Relaxed point defects in Ta2S (P2/c)

Each is one defect in a periodic cell, named by the atoms that it adds and removes. Nearby atoms may have rearranged, and its site needn't be the most stable one. Unless it was free, the lattice is the bulk crystal's, which may come from another functional.

One interstitial He atom (HeS6Ta12), relaxed in r2SCAN with the lattice free:
19
Lattice="1.0153 -0.0287 -5.5287 7.868 -0.0184 0.0005 -15.7183 -7.3811 -0.0381" pbc="T T T"
Ta -9.506 -6.665 -4.763
S -4.763 -4.312 -4.567
Ta -0.681 -2.033 -4.474
Ta -7.098 -4.811 -4.241
S 4.673 -1.274 -4.189
S -1.573 -4.349 -3.983
Ta 2.159 -2.034 -3.916
Ta -12.577 -6.638 -3.742
Ta -7.363 -7.369 -2.858
He -3.437 -3.67 -2.84
Ta 5.702 -0.701 -1.938
Ta -9.034 -5.305 -1.763
S -5.301 -2.99 -1.696
S -11.548 -6.065 -1.49
Ta 0.224 -2.528 -1.438
Ta -6.193 -5.306 -1.205
S -2.111 -3.027 -1.112
Ta 2.632 -0.674 -0.916
Ta -7.87 -7.355 -0.094
